Crystal record: Ag2TlPO4 (I-42m)

This crystal was modelled from Na2TlPO4 (I-42m; itself a constructed crystal) by replacing Na by Ag.

We optimised the atoms and lattice with plane-wave HSE06 in our DFT code, keeping the symmetry. We then ran mBJ (VASP) on the result. For comparison we relaxed it with r2SCAN (our DFT code) and the machine-learned potential SevenNet-l3i5+D3(BJ).

Computing times, on virtual CPUs of a shared AMD EPYC server
Method | k-points | One run
HSE06 (our DFT code) | 6×6×6 | 48 s on 4 CPUs
HSE06 (VASP) | 3×3×3 | not given
r2SCAN (our DFT code) | 6×6×6 | 40 s on 1 CPU
mBJ (VASP) | 6×6×6 | not given
HSEsol (our DFT code) | 3×3×3 | 39 s on 1 CPU
HSE06+BSE (VASP) | 6×6×6 | not given
SevenNet-l3i5+D3(BJ) | n/a | under 1 s on 1 CPU
One run is the wall time to compute the 8-atom cell from scratch, at fixed geometry with those k-points, plus any analysis of its bands, orbitals and charges, which differs between methods. Semilocal runs correct the energies, forces and stresses of HSE06 (VASP) and HSEsol (our DFT code) for a coarse k-mesh, and a single run's time leaves them out. The time of a method with +BSE in its name includes its semilocal bands and screening, but not the run whose gap it borrows.

Spin-orbit coupling is left out of the properties listed below, though the crystal holds Tl. The formation energy's elemental references include orthorhombic P.

Tetragonal, I-42m (No. 121), with a = 5.720 Å, c = 7.475 Å
O 8i (0.157, 0.157, 0.381)
Ag 4d (0, 1/2, 1/4)
P 2b (0, 0, 1/2)
Tl 2a (0, 0, 0)

Tl has 8 O at 2.91 to 3.12 Å; Ag has 4 O at 2.37 Å; P has 4 O at 1.55 Å.

Band gap (eV): HSE06 gives 3.24, r2SCAN gives 2.14, mBJ gives 3.01
Formation energy (eV/atom): HSE06 gives −1.300, r2SCAN gives −1.384, SevenNet-l3i5+D3(BJ) gives −1.242
Volume per atom (Å³): HSE06 gives 15.28, r2SCAN gives 14.87, SevenNet-l3i5+D3(BJ) gives 15.12
Harmonic-mean electron mass (m_e): r2SCAN gives 0.532, mBJ gives 0.599
Harmonic-mean hole mass (m_e): r2SCAN gives 1.39, mBJ gives 1.87
Highest TO phonon at Γ (cm⁻¹): HSE06 gives 979, r2SCAN gives 964, SevenNet-l3i5+D3(BJ) gives 915

In HSE06 the gap is indirect. Excitons were added by the Bethe-Salpeter equation (HSE06+BSE, in VASP), on r2SCAN bands moved rigidly to the gap of HSE06. The equation's k-mesh and limited bands can put its refractive index 5% off, or 10% near the absorption edge. HSE06's gap is often 1 to 3 eV too narrow in a wide-gap crystal, and about 1 eV in a thin film, which puts the excitons too low by as much, and an index up to 15% too high. In HSE06+BSE, the mean refractive index at 589 nm is 2.20.

At 0 K, HSE06 finds no imaginary vibration at the zone centre, though PBEsol in our DFT code finds it unstable, with imaginary vibration at the zone centre (down to 30i cm⁻¹).